Relaxed structures from a DFT study of Sb on Mo's site in free-standing monolayer 2H-MoSe2

They can include metastable forms and reference structures, such as a clean host or a free molecule. Learned potentials proposed many of the starting structures, and made any amorphous part.

A slab (Mo35SbSe72, charge +2, net moment 1 μB), relaxed in r2SCAN+rVV10:
108
Lattice="19.822 0 0 -9.911 17.1663 0 0 0 19" pbc="T T F"
Se 6.625 1.913 7.84
Se 9.912 1.912 7.834
Se 13.198 1.912 7.839
Se 0.005 2.096 7.845
Se 4.97 4.78 7.839
Se 8.265 4.771 7.838
Se 11.559 4.771 7.839
Se 14.854 4.777 7.839
Se -1.67 4.85 7.808
Se 1.675 4.855 7.807
Se -3.313 7.646 7.836
Se 3.313 7.649 7.834
Se 6.613 7.628 7.833
Se 9.912 7.625 7.839
Se 13.21 7.627 7.833
Se 0 7.654 7.843
Se -4.945 10.474 7.837
Se -1.649 10.492 7.833
Se 1.647 10.493 7.833
Se 4.944 10.474 7.836
Se 8.256 10.474 7.839
Se 11.565 10.475 7.84
Se -6.545 13.294 7.81
Se -3.282 13.339 7.845
Se 0 13.346 7.834
Se 3.28 13.338 7.843
Se 6.545 13.291 7.812
Se -8.091 16.121 7.846
Se 8.094 16.117 7.846
Se -4.868 16.188 7.81
Se -1.631 16.211 7.836
Se 1.632 16.21 7.837
Se 4.871 16.188 7.811
Se 3.317 1.913 7.86
Se 16.508 1.915 7.857
Se 9.913 13.338 7.859
Mo 9.911 0.008 9.5
Mo 4.978 2.873 9.5
Mo 8.27 2.863 9.499
Mo 11.555 2.862 9.499
Mo 14.844 2.871 9.5
Mo -1.711 3.009 9.5
Mo 1.711 3.016 9.5
Mo -3.309 5.746 9.499
Mo 0.002 5.743 9.498
Mo 3.313 5.75 9.498
Mo 6.615 5.73 9.498
Mo 9.912 5.722 9.498
Mo 13.21 5.73 9.499
Mo -1.658 8.596 9.498
Mo 1.659 8.597 9.498
Mo 4.963 8.579 9.498
Mo 8.257 8.575 9.499
Mo 11.568 8.575 9.499
Mo 14.858 8.578 9.499
Mo -6.589 11.427 9.5
Mo -3.295 11.431 9.499
Mo -0.001 11.443 9.498
Mo 3.294 11.432 9.499
Mo 6.589 11.423 9.5
Mo 9.909 11.419 9.501
Mo -8.16 14.179 9.503
Mo 8.16 14.181 9.502
Mo -4.936 14.295 9.501
Mo -1.636 14.303 9.5
Mo 1.637 14.302 9.5
Mo 4.932 14.292 9.501
Mo -6.443 17.139 9.502
Mo 6.45 17.141 9.501
Mo -3.275 17.16 9.501
Mo 3.276 17.16 9.5
Sb 9.91 17.163 9.502
Se 3.317 1.915 11.142
Se 16.507 1.916 11.143
Se 9.913 13.336 11.145
Se 6.626 1.914 11.16
Se 9.912 1.913 11.165
Se 13.198 1.913 11.161
Se 0.005 2.097 11.156
Se 4.97 4.781 11.159
Se 8.265 4.772 11.159
Se 11.559 4.772 11.159
Se 14.854 4.778 11.159
Se -1.67 4.852 11.19
Se 1.675 4.857 11.191
Se -3.312 7.646 11.161
Se 3.313 7.649 11.161
Se 6.613 7.627 11.164
Se 9.912 7.624 11.159
Se 13.211 7.626 11.165
Se 0 7.655 11.153
Se -4.945 10.473 11.162
Se -1.648 10.492 11.164
Se 1.647 10.492 11.164
Se 4.944 10.473 11.162
Se 8.255 10.473 11.161
Se 11.566 10.474 11.16
Se -6.545 13.293 11.193
Se -3.281 13.338 11.155
Se 0 13.345 11.165
Se 3.28 13.337 11.157
Se 6.544 13.29 11.19
Se -8.091 16.121 11.159
Se 8.093 16.117 11.157
Se -4.867 16.188 11.193
Se -1.63 16.21 11.164
Se 1.631 16.21 11.163
Se 4.87 16.188 11.19

A slab (Mo35SbSe72, charge +2, net moment 3 μB), relaxed in r2SCAN+rVV10:
108
Lattice="19.822 0 0 -9.911 17.1663 0 0 0 19" pbc="T T F"
Se 6.619 1.911 7.839
Se 9.908 1.91 7.834
Se 13.196 1.911 7.839
Se -0.004 2.094 7.841
Se -1.676 4.848 7.809
Se 1.669 4.847 7.809
Se 4.965 4.776 7.839
Se 8.26 4.769 7.84
Se 11.555 4.769 7.84
Se 14.85 4.776 7.839
Se -3.316 7.643 7.838
Se 3.31 7.643 7.838
Se 6.609 7.624 7.835
Se 9.907 7.622 7.84
Se 13.206 7.624 7.834
Se -0.003 7.651 7.845
Se -4.95 10.472 7.838
Se -1.651 10.49 7.835
Se 1.645 10.49 7.835
Se 4.943 10.472 7.838
Se 8.254 10.471 7.839
Se 11.562 10.471 7.839
Se -6.55 13.29 7.808
Se -3.286 13.336 7.844
Se -0.003 13.345 7.835
Se 3.28 13.337 7.844
Se 6.544 13.291 7.809
Se -8.098 16.115 7.841
Se 8.092 16.116 7.841
Se -4.878 16.187 7.808
Se -1.637 16.21 7.837
Se 1.63 16.21 7.838
Se 4.871 16.187 7.809
Se 3.312 1.912 7.856
Se 16.503 1.912 7.857
Se 9.908 13.335 7.856
Mo 9.908 0.007 9.5
Mo 4.975 2.872 9.5
Mo 8.265 2.859 9.5
Mo 11.55 2.859 9.5
Mo 14.84 2.872 9.5
Mo -1.715 3.006 9.501
Mo 1.708 3.005 9.5
Mo -3.314 5.742 9.5
Mo -0.003 5.74 9.5
Mo 3.307 5.742 9.5
Mo 6.609 5.727 9.5
Mo 9.907 5.72 9.5
Mo 13.206 5.727 9.5
Mo -1.661 8.593 9.5
Mo 1.654 8.593 9.5
Mo 4.961 8.576 9.5
Mo 8.252 8.572 9.5
Mo 11.563 8.572 9.5
Mo 14.854 8.576 9.5
Mo -6.595 11.424 9.5
Mo -3.299 11.43 9.5
Mo -0.003 11.442 9.5
Mo 3.293 11.43 9.5
Mo 6.588 11.425 9.5
Mo 9.908 11.415 9.5
Mo -8.165 14.177 9.5
Mo 8.159 14.178 9.5
Mo -4.941 14.292 9.499
Mo -1.641 14.301 9.499
Mo 1.635 14.301 9.5
Mo 4.934 14.292 9.5
Mo -6.453 17.142 9.5
Mo 6.447 17.142 9.5
Mo -3.284 17.158 9.499
Mo 3.278 17.159 9.5
Sb 9.909 17.163 9.5
Se 3.313 1.912 11.144
Se 16.503 1.912 11.144
Se 9.908 13.335 11.144
Se 6.62 1.911 11.161
Se 9.908 1.91 11.165
Se 13.195 1.911 11.161
Se -0.004 2.093 11.159
Se -1.676 4.848 11.192
Se 1.669 4.847 11.191
Se 4.965 4.776 11.161
Se 8.26 4.768 11.16
Se 11.555 4.768 11.16
Se 14.849 4.776 11.161
Se -3.316 7.643 11.162
Se 3.31 7.643 11.162
Se 6.609 7.624 11.166
Se 9.908 7.621 11.16
Se 13.206 7.624 11.166
Se -0.003 7.651 11.156
Se -4.949 10.472 11.162
Se -1.651 10.49 11.165
Se 1.645 10.49 11.165
Se 4.943 10.472 11.162
Se 8.254 10.471 11.161
Se 11.562 10.471 11.161
Se -6.55 13.291 11.191
Se -3.286 13.337 11.155
Se -0.003 13.345 11.164
Se 3.279 13.337 11.156
Se 6.544 13.291 11.191
Se -8.098 16.115 11.159
Se 8.092 16.116 11.159
Se -4.878 16.187 11.191
Se -1.637 16.21 11.161
Se 1.63 16.21 11.162
Se 4.871 16.187 11.191

A slab (Mo35SbSe72, net moment 1 μB), relaxed in r2SCAN+rVV10:
108
Lattice="19.822 0 0 -9.911 17.1663 0 0 0 19" pbc="T T F"
Se 6.618 1.908 7.846
Se 9.91 1.91 7.841
Se 13.199 1.908 7.844
Se 16.495 1.919 7.845
Se 0.03 2.107 7.836
Se -1.67 4.831 7.829
Se 4.963 4.78 7.845
Se 8.262 4.77 7.843
Se 11.559 4.771 7.841
Se 14.858 4.78 7.845
Se 1.677 4.873 7.817
Se -3.308 7.646 7.836
Se 6.61 7.628 7.841
Se 9.911 7.628 7.843
Se 13.212 7.629 7.841
Se -0.004 7.658 7.842
Se 3.309 7.657 7.835
Se -4.939 10.472 7.838
Se -1.647 10.492 7.836
Se 1.643 10.494 7.836
Se 4.933 10.471 7.836
Se 8.254 10.48 7.843
Se 11.566 10.484 7.845
Se -6.534 13.292 7.811
Se -3.275 13.335 7.843
Se -0.001 13.344 7.836
Se 3.273 13.338 7.841
Se 6.523 13.276 7.813
Se 8.084 16.084 7.831
Se -4.865 16.182 7.815
Se -1.626 16.206 7.836
Se 1.632 16.206 7.834
Se 4.885 16.195 7.827
Se 3.307 1.909 7.871
Se 9.91 13.358 7.873
Se -8.105 16.128 7.867
Mo 9.914 -0.001 9.5
Mo 16.393 0.008 9.498
Sb 19.722 0.051 9.498
Mo 4.968 2.871 9.501
Mo 8.265 2.862 9.501
Mo 11.555 2.865 9.5
Mo 14.849 2.869 9.499
Mo 1.69 3.023 9.5
Mo 18.104 2.957 9.499
Mo 6.613 5.727 9.501
Mo 9.911 5.722 9.5
Mo 13.207 5.727 9.5
Mo -3.31 5.757 9.5
Mo 0.004 5.761 9.5
Mo 3.315 5.771 9.501
Mo -4.954 8.58 9.5
Mo -1.658 8.598 9.5
Mo 1.653 8.601 9.501
Mo 4.954 8.583 9.5
Mo 8.257 8.579 9.5
Mo 11.565 8.58 9.5
Mo -6.577 11.422 9.5
Mo -3.291 11.43 9.5
Mo -0.002 11.443 9.5
Mo 3.287 11.433 9.5
Mo 6.572 11.412 9.499
Mo 9.908 11.431 9.5
Mo -8.135 14.194 9.5
Mo 8.124 14.189 9.499
Mo -4.92 14.284 9.5
Mo -1.634 14.301 9.5
Mo 1.634 14.302 9.5
Mo 4.919 14.28 9.499
Mo -6.45 17.125 9.5
Mo -3.263 17.15 9.5
Mo 3.265 17.153 9.499
Se 3.307 1.908 11.129
Se 9.909 13.359 11.126
Se -8.106 16.128 11.132
Se 6.618 1.908 11.155
Se 9.911 1.91 11.159
Se 13.199 1.908 11.154
Se 16.495 1.919 11.153
Se 0.029 2.106 11.162
Se -1.671 4.83 11.171
Se 4.963 4.78 11.156
Se 8.262 4.77 11.158
Se 11.56 4.77 11.158
Se 14.858 4.779 11.154
Se 1.677 4.872 11.183
Se -3.308 7.645 11.165
Se 6.61 7.629 11.159
Se 9.912 7.628 11.157
Se 13.212 7.629 11.159
Se -0.004 7.658 11.158
Se 3.309 7.658 11.166
Se -4.939 10.472 11.163
Se -1.647 10.492 11.164
Se 1.643 10.494 11.165
Se 4.934 10.472 11.164
Se 8.253 10.481 11.156
Se 11.565 10.485 11.155
Se -6.535 13.292 11.189
Se -3.275 13.335 11.157
Se 0 13.344 11.164
Se 3.273 13.339 11.158
Se 6.524 13.277 11.185
Se 8.084 16.084 11.166
Se -4.865 16.182 11.186
Se -1.626 16.206 11.164
Se 1.633 16.206 11.165
Se 4.886 16.195 11.17

A slab (Mo35SbSe72, charge +1, net moment 2 μB), relaxed in r2SCAN+rVV10:
108
Lattice="19.822 0 0 -9.911 17.1663 0 0 0 19" pbc="T T F"
Se 6.624 1.908 7.844
Se 9.911 1.91 7.838
Se 13.2 1.907 7.841
Se 0.008 2.097 7.849
Se 4.966 4.779 7.843
Se 8.264 4.769 7.84
Se 11.56 4.768 7.841
Se 14.857 4.774 7.842
Se -1.671 4.855 7.811
Se 1.676 4.859 7.816
Se -3.312 7.647 7.837
Se 6.612 7.625 7.838
Se 9.911 7.624 7.841
Se 13.21 7.625 7.837
Se -0.001 7.656 7.843
Se 3.311 7.651 7.834
Se -4.943 10.471 7.837
Se -1.649 10.49 7.834
Se 1.644 10.49 7.835
Se 4.938 10.469 7.835
Se 8.254 10.475 7.842
Se 11.565 10.476 7.843
Se -6.54 13.288 7.812
Se -3.279 13.334 7.843
Se -0.002 13.341 7.835
Se 3.273 13.332 7.841
Se 6.533 13.281 7.813
Se -8.088 16.121 7.849
Se 8.074 16.104 7.845
Se -4.862 16.184 7.816
Se -1.627 16.204 7.834
Se 1.626 16.204 7.835
Se 4.859 16.18 7.813
Se 3.318 1.913 7.863
Se 16.512 1.907 7.864
Se 9.91 13.344 7.865
Mo 9.91 0 9.499
Mo 4.974 2.869 9.5
Mo 8.268 2.863 9.5
Mo 11.557 2.861 9.499
Mo 14.849 2.866 9.499
Mo -1.698 3.011 9.5
Mo 1.704 3.009 9.5
Mo 6.616 5.726 9.5
Mo 9.911 5.72 9.499
Mo 13.21 5.725 9.499
Mo -3.311 5.752 9.499
Mo 0 5.753 9.5
Mo 3.314 5.762 9.5
Mo -1.658 8.597 9.499
Mo 1.657 8.597 9.499
Mo 4.957 8.579 9.5
Mo 8.258 8.575 9.5
Mo 11.565 8.574 9.5
Mo 14.861 8.578 9.499
Mo -6.583 11.42 9.5
Mo -3.293 11.429 9.5
Mo -0.003 11.44 9.499
Mo 3.29 11.428 9.499
Mo 6.578 11.413 9.5
Mo 9.908 11.423 9.5
Mo -8.15 14.187 9.501
Mo 8.143 14.181 9.5
Mo -4.926 14.286 9.5
Mo -1.635 14.3 9.5
Mo 1.633 14.298 9.499
Mo 4.92 14.282 9.5
Mo -6.45 17.134 9.5
Mo 6.443 17.124 9.5
Mo -3.261 17.152 9.5
Mo 3.264 17.153 9.499
Sb 9.901 17.159 9.5
Se 3.318 1.914 11.137
Se 16.511 1.907 11.136
Se 9.91 13.343 11.136
Se 6.625 1.908 11.156
Se 9.912 1.91 11.161
Se 13.2 1.907 11.157
Se 0.007 2.097 11.151
Se 4.967 4.779 11.156
Se 8.264 4.769 11.159
Se 11.56 4.768 11.158
Se 14.857 4.774 11.156
Se -1.671 4.855 11.188
Se 1.676 4.859 11.184
Se -3.312 7.647 11.162
Se 6.612 7.625 11.161
Se 9.911 7.623 11.158
Se 13.21 7.624 11.162
Se -0.001 7.656 11.156
Se 3.311 7.652 11.165
Se -4.942 10.471 11.163
Se -1.648 10.49 11.165
Se 1.644 10.491 11.164
Se 4.937 10.469 11.164
Se 8.254 10.475 11.158
Se 11.565 10.476 11.157
Se -6.54 13.288 11.189
Se -3.278 13.334 11.157
Se -0.002 13.341 11.164
Se 3.273 13.332 11.158
Se 6.532 13.281 11.187
Se -8.088 16.121 11.151
Se 8.074 16.105 11.156
Se -4.862 16.184 11.185
Se -1.627 16.204 11.165
Se 1.626 16.204 11.164
Se 4.858 16.18 11.186

A slab (Mo35SbSe72, charge +1), relaxed in r2SCAN+rVV10:
108
Lattice="19.822 0 0 -9.911 17.1663 0 0 0 19" pbc="T T F"
Se 6.613 1.908 7.844
Se 9.908 1.91 7.839
Se 13.193 1.907 7.84
Se 4.959 4.772 7.845
Se 8.259 4.768 7.842
Se 11.557 4.77 7.841
Se 14.854 4.774 7.846
Se -1.672 4.852 7.816
Se 1.671 4.883 7.799
Se -3.314 7.649 7.836
Se 6.608 7.626 7.839
Se 9.909 7.623 7.84
Se 13.208 7.625 7.837
Se -0.004 7.662 7.844
Se 3.31 7.655 7.838
Se -4.944 10.472 7.835
Se -1.649 10.491 7.835
Se 1.645 10.495 7.835
Se 4.938 10.475 7.834
Se 8.248 10.471 7.84
Se 11.564 10.475 7.845
Se -6.553 13.295 7.822
Se -3.278 13.33 7.843
Se 0.001 13.342 7.834
Se 3.279 13.336 7.839
Se 6.553 13.293 7.827
Se 9.914 13.324 7.847
Se -8.065 16.122 7.844
Se -4.845 16.171 7.801
Se -1.627 16.204 7.837
Se 1.628 16.204 7.835
Se 4.867 16.19 7.822
Se 3.281 1.897 7.879
Se 16.506 1.921 7.854
Se 0.013 2.118 7.852
Se 8.099 16.129 7.85
Mo 9.911 0.001 9.5
Mo 4.96 2.863 9.5
Mo 8.262 2.86 9.5
Mo 11.553 2.864 9.5
Mo 14.843 2.86 9.499
Mo -1.723 3.001 9.499
Mo 1.679 3.062 9.5
Mo 6.607 5.725 9.5
Mo 9.908 5.72 9.5
Mo 13.207 5.727 9.5
Mo -3.312 5.756 9.5
Mo 0.004 5.758 9.5
Mo 3.307 5.758 9.5
Mo -1.662 8.598 9.5
Mo 1.655 8.603 9.5
Mo 4.957 8.584 9.5
Mo 8.257 8.572 9.5
Mo 11.563 8.572 9.5
Mo 14.86 8.579 9.5
Mo -6.581 11.418 9.5
Mo -3.296 11.427 9.5
Mo -0.002 11.442 9.5
Mo 3.291 11.433 9.5
Mo 6.578 11.412 9.5
Mo 9.901 11.421 9.499
Mo 8.193 14.203 9.499
Mo 11.626 14.177 9.499
Mo -4.92 14.291 9.499
Mo -1.634 14.297 9.5
Mo 1.636 14.298 9.5
Mo 4.92 14.287 9.499
Mo -6.422 17.089 9.499
Mo 6.473 17.141 9.499
Sb 9.914 17.137 9.499
Mo -3.27 17.151 9.5
Mo 3.26 17.158 9.499
Se 3.281 1.897 11.12
Se 16.506 1.921 11.144
Se 0.013 2.117 11.147
Se 8.099 16.129 11.147
Se 6.613 1.908 11.156
Se 9.908 1.91 11.161
Se 13.193 1.907 11.159
Se 4.959 4.772 11.156
Se 8.259 4.768 11.158
Se 11.557 4.77 11.159
Se 14.854 4.773 11.154
Se -1.672 4.852 11.183
Se 1.67 4.883 11.201
Se -3.315 7.649 11.165
Se 6.608 7.626 11.161
Se 9.91 7.623 11.16
Se 13.208 7.625 11.163
Se -0.004 7.662 11.157
Se 3.31 7.655 11.163
Se -4.944 10.472 11.165
Se -1.65 10.492 11.165
Se 1.645 10.495 11.165
Se 4.939 10.476 11.165
Se 8.248 10.472 11.159
Se 11.564 10.475 11.154
Se -6.553 13.296 11.177
Se -3.278 13.33 11.157
Se 0.001 13.342 11.165
Se 3.279 13.336 11.16
Se 6.553 13.294 11.172
Se 9.914 13.324 11.151
Se -8.065 16.122 11.154
Se -4.846 16.171 11.198
Se -1.627 16.204 11.162
Se 1.628 16.204 11.164
Se 4.868 16.19 11.176

A slab (Mo35SbSe72, charge +1, net moment 4 μB), relaxed in r2SCAN+rVV10:
108
Lattice="19.822 0 0 -9.911 17.1663 0 0 0 19" pbc="T T F"
Se 6.617 1.91 7.84
Se 9.91 1.91 7.838
Se 13.204 1.91 7.841
Se -0.001 2.112 7.786
Se -1.669 4.841 7.817
Se 1.667 4.841 7.816
Se 4.964 4.774 7.839
Se 8.261 4.769 7.841
Se 11.559 4.769 7.841
Se 14.856 4.774 7.84
Se -3.312 7.644 7.838
Se 3.31 7.644 7.837
Se 6.61 7.627 7.837
Se 9.91 7.625 7.841
Se 13.21 7.626 7.837
Se -0.001 7.656 7.839
Se -4.947 10.477 7.839
Se -1.649 10.492 7.836
Se 1.648 10.493 7.837
Se 4.945 10.477 7.839
Se 8.257 10.479 7.841
Se 11.563 10.478 7.841
Se -6.553 13.3 7.82
Se -3.281 13.337 7.842
Se 0 13.347 7.838
Se 3.28 13.338 7.842
Se 6.551 13.3 7.82
Se -8.081 16.108 7.787
Se 8.08 16.108 7.789
Se -4.885 16.188 7.819
Se -1.636 16.21 7.839
Se 1.635 16.21 7.84
Se 4.884 16.188 7.82
Se 3.304 1.906 7.859
Se 16.517 1.907 7.859
Se 9.91 13.349 7.861
Sb 0.002 0 9.5
Mo 9.91 0.005 9.501
Mo 4.971 2.87 9.499
Mo 8.264 2.86 9.5
Mo 11.556 2.86 9.5
Mo 14.849 2.87 9.5
Mo -1.695 2.989 9.499
Mo 1.693 2.989 9.498
Mo -3.313 5.745 9.499
Mo 3.311 5.745 9.498
Mo 6.61 5.726 9.499
Mo 9.91 5.721 9.5
Mo 13.21 5.726 9.5
Mo -0.001 5.753 9.498
Mo -1.656 8.594 9.499
Mo 1.655 8.595 9.499
Mo 4.96 8.579 9.499
Mo 8.256 8.577 9.5
Mo 11.564 8.576 9.5
Mo 14.86 8.579 9.5
Mo -6.592 11.424 9.501
Mo -3.296 11.434 9.5
Mo -0.001 11.443 9.5
Mo 3.295 11.434 9.501
Mo 6.591 11.424 9.501
Mo 9.91 11.424 9.501
Mo -8.17 14.204 9.502
Mo 8.169 14.204 9.502
Mo -4.929 14.289 9.501
Mo -1.64 14.301 9.501
Mo 1.639 14.301 9.501
Mo 4.928 14.289 9.502
Mo -6.476 17.137 9.5
Mo 6.475 17.138 9.501
Mo -3.28 17.161 9.5
Mo 3.279 17.161 9.501
Se 3.303 1.907 11.139
Se 16.517 1.907 11.141
Se 9.91 13.349 11.143
Se 6.616 1.911 11.159
Se 9.91 1.911 11.163
Se 13.204 1.911 11.16
Se -0.001 2.113 11.212
Se -1.668 4.842 11.18
Se 1.667 4.841 11.179
Se 4.963 4.774 11.158
Se 8.261 4.769 11.158
Se 11.559 4.769 11.158
Se 14.857 4.774 11.159
Se -3.311 7.644 11.16
Se 3.309 7.643 11.16
Se 6.61 7.626 11.162
Se 9.91 7.624 11.159
Se 13.21 7.626 11.162
Se -0.001 7.655 11.157
Se -4.946 10.476 11.162
Se -1.649 10.491 11.163
Se 1.647 10.491 11.163
Se 4.945 10.476 11.162
Se 8.257 10.478 11.161
Se 11.564 10.478 11.161
Se -6.552 13.3 11.183
Se -3.281 13.337 11.16
Se -0.001 13.346 11.164
Se 3.28 13.337 11.161
Se 6.551 13.3 11.183
Se -8.081 16.109 11.214
Se 8.082 16.109 11.214
Se -4.885 16.189 11.182
Se -1.636 16.21 11.162
Se 1.635 16.21 11.163
Se 4.884 16.189 11.183

A slab (Mo35SbSe72, charge +2, net moment 1 μB), relaxed in HSE06:
108
Lattice="19.6876 0 0 -9.8438 17.05 0 0 0 19" pbc="T T F"
Se 6.581 1.899 7.847
Se 9.844 1.899 7.842
Se 13.106 1.898 7.846
Se 4.936 4.749 7.847
Se 8.208 4.739 7.847
Se 11.48 4.738 7.847
Se 14.752 4.747 7.847
Se -1.66 4.817 7.812
Se 1.662 4.82 7.812
Se -3.291 7.594 7.844
Se 3.289 7.596 7.843
Se 6.566 7.575 7.842
Se 9.844 7.572 7.847
Se 13.12 7.575 7.841
Se -4.912 10.403 7.844
Se -1.638 10.421 7.841
Se 1.634 10.421 7.842
Se 4.908 10.403 7.844
Se 8.197 10.4 7.845
Se 11.487 10.402 7.847
Se -6.503 13.204 7.813
Se 6.499 13.2 7.814
Se -0.002 13.255 7.842
Se -4.838 16.079 7.813
Se -1.621 16.1 7.844
Se 1.619 16.1 7.844
Se 4.837 16.078 7.814
Se 3.299 1.904 7.866
Se 16.39 1.904 7.865
Se 0.003 2.08 7.854
Se -0.001 7.6 7.852
Se -3.263 13.249 7.853
Se 3.258 13.248 7.851
Se 9.845 13.241 7.865
Se -8.038 16.01 7.854
Se 8.038 16.007 7.853
Mo 9.842 0.007 9.5
Mo 8.213 2.843 9.5
Mo 11.475 2.842 9.5
Mo 4.948 2.857 9.5
Mo 14.737 2.853 9.5
Mo -1.704 2.993 9.5
Mo 1.703 2.997 9.5
Mo -3.285 5.707 9.499
Mo 0 5.7 9.499
Mo 3.287 5.71 9.5
Mo 6.569 5.691 9.5
Mo 9.844 5.683 9.5
Mo 13.12 5.691 9.5
Mo -1.648 8.537 9.5
Mo 1.645 8.537 9.5
Mo 4.927 8.52 9.5
Mo 8.199 8.516 9.5
Mo 11.489 8.516 9.5
Mo 14.757 8.52 9.5
Mo 6.542 11.347 9.5
Mo 9.84 11.335 9.5
Mo -6.544 11.351 9.5
Mo -3.274 11.354 9.5
Mo -0.002 11.365 9.5
Mo 3.271 11.355 9.5
Mo -8.104 14.077 9.501
Mo 8.101 14.079 9.5
Mo -4.907 14.2 9.501
Mo -1.628 14.206 9.5
Mo 1.625 14.205 9.5
Mo 4.902 14.196 9.5
Mo -6.397 17.026 9.5
Mo -3.255 17.041 9.5
Mo 3.254 17.042 9.5
Mo 6.399 17.025 9.499
Sb 9.841 17.047 9.499
Se 3.299 1.905 11.134
Se 16.39 1.904 11.134
Se 0.002 2.08 11.146
Se -0.001 7.6 11.147
Se -3.263 13.248 11.148
Se 3.258 13.248 11.149
Se 9.844 13.241 11.135
Se -8.04 16.012 11.147
Se 8.038 16.007 11.146
Se 6.581 1.9 11.153
Se 9.844 1.899 11.158
Se 13.106 1.898 11.154
Se 4.936 4.75 11.153
Se 8.208 4.739 11.153
Se 11.48 4.739 11.152
Se 14.752 4.747 11.152
Se -1.66 4.817 11.187
Se 1.662 4.82 11.187
Se -3.291 7.594 11.155
Se 3.289 7.596 11.156
Se 6.566 7.575 11.158
Se 9.844 7.572 11.152
Se 13.12 7.575 11.159
Se -4.912 10.403 11.155
Se -1.638 10.42 11.158
Se 1.634 10.421 11.158
Se 4.909 10.403 11.155
Se 8.196 10.4 11.154
Se 11.487 10.401 11.152
Se -6.503 13.203 11.188
Se 6.5 13.2 11.185
Se -0.002 13.255 11.158
Se -4.838 16.079 11.188
Se -1.621 16.1 11.157
Se 1.619 16.099 11.156
Se 4.838 16.078 11.186

A slab (Mo35SbSe72, charge +2, net moment 3 μB), relaxed in HSE06:
108
Lattice="19.6876 0 0 -9.8438 17.05 0 0 0 19" pbc="T T F"
Se 6.582 1.899 7.846
Se 9.845 1.898 7.842
Se 13.109 1.899 7.846
Se 4.937 4.748 7.846
Se 8.209 4.738 7.847
Se 11.481 4.738 7.847
Se 14.754 4.747 7.846
Se -1.66 4.817 7.813
Se 1.663 4.816 7.813
Se -3.289 7.594 7.844
Se 3.291 7.594 7.845
Se 6.568 7.575 7.841
Se 9.845 7.572 7.847
Se 13.122 7.575 7.841
Se -4.91 10.403 7.845
Se -1.636 10.421 7.842
Se 1.638 10.421 7.842
Se 4.912 10.403 7.845
Se 8.2 10.4 7.846
Se 11.49 10.401 7.846
Se -6.502 13.202 7.813
Se 6.503 13.202 7.813
Se 0.001 13.256 7.842
Se -4.84 16.08 7.814
Se -1.621 16.101 7.845
Se 1.622 16.101 7.845
Se 4.842 16.079 7.813
Se 3.3 1.904 7.864
Se 16.391 1.903 7.865
Se 0.001 2.082 7.852
Se 0.001 7.6 7.852
Se -3.261 13.249 7.852
Se 3.262 13.249 7.852
Se 9.845 13.241 7.864
Se -8.038 16.008 7.851
Se 8.04 16.007 7.851
Sb 0.001 -0.002 9.499
Mo 9.844 0.008 9.5
Mo 8.214 2.841 9.5
Mo 11.476 2.841 9.5
Mo 4.951 2.857 9.5
Mo 14.74 2.856 9.5
Mo -1.702 2.992 9.5
Mo 1.705 2.991 9.5
Mo -3.285 5.707 9.5
Mo 0.001 5.7 9.5
Mo 3.288 5.706 9.5
Mo 6.569 5.691 9.5
Mo 9.845 5.683 9.5
Mo 13.122 5.691 9.5
Mo -1.645 8.536 9.5
Mo 1.647 8.537 9.5
Mo 4.93 8.52 9.5
Mo 8.2 8.516 9.5
Mo 11.49 8.516 9.5
Mo 14.759 8.52 9.5
Mo 6.545 11.35 9.5
Mo 9.845 11.334 9.5
Mo -6.543 11.35 9.5
Mo -3.272 11.355 9.5
Mo 0.001 11.366 9.5
Mo 3.274 11.355 9.5
Mo -8.103 14.078 9.5
Mo 8.105 14.077 9.5
Mo -4.906 14.199 9.5
Mo -1.627 14.207 9.5
Mo 1.628 14.206 9.5
Mo 4.907 14.198 9.5
Mo -6.4 17.029 9.5
Mo -3.257 17.042 9.5
Mo 3.259 17.041 9.5
Mo 6.401 17.027 9.5
Se 3.3 1.904 11.136
Se 16.392 1.903 11.135
Se 0.001 2.081 11.147
Se 0.001 7.6 11.148
Se -3.261 13.249 11.148
Se 3.262 13.249 11.148
Se 9.844 13.241 11.135
Se -8.039 16.008 11.148
Se 8.041 16.007 11.147
Se 6.582 1.9 11.154
Se 9.845 1.899 11.159
Se 13.109 1.899 11.154
Se 4.937 4.748 11.154
Se 8.209 4.738 11.153
Se 11.481 4.738 11.153
Se 14.754 4.748 11.154
Se -1.66 4.817 11.187
Se 1.663 4.816 11.186
Se -3.289 7.594 11.155
Se 3.291 7.594 11.155
Se 6.568 7.575 11.158
Se 9.845 7.572 11.153
Se 13.122 7.575 11.158
Se -4.91 10.403 11.155
Se -1.636 10.421 11.158
Se 1.638 10.421 11.158
Se 4.912 10.403 11.155
Se 8.2 10.4 11.154
Se 11.49 10.401 11.154
Se -6.502 13.202 11.187
Se 6.504 13.202 11.187
Se 0.001 13.256 11.158
Se -4.841 16.08 11.187
Se -1.621 16.101 11.156
Se 1.622 16.101 11.156
Se 4.842 16.079 11.187
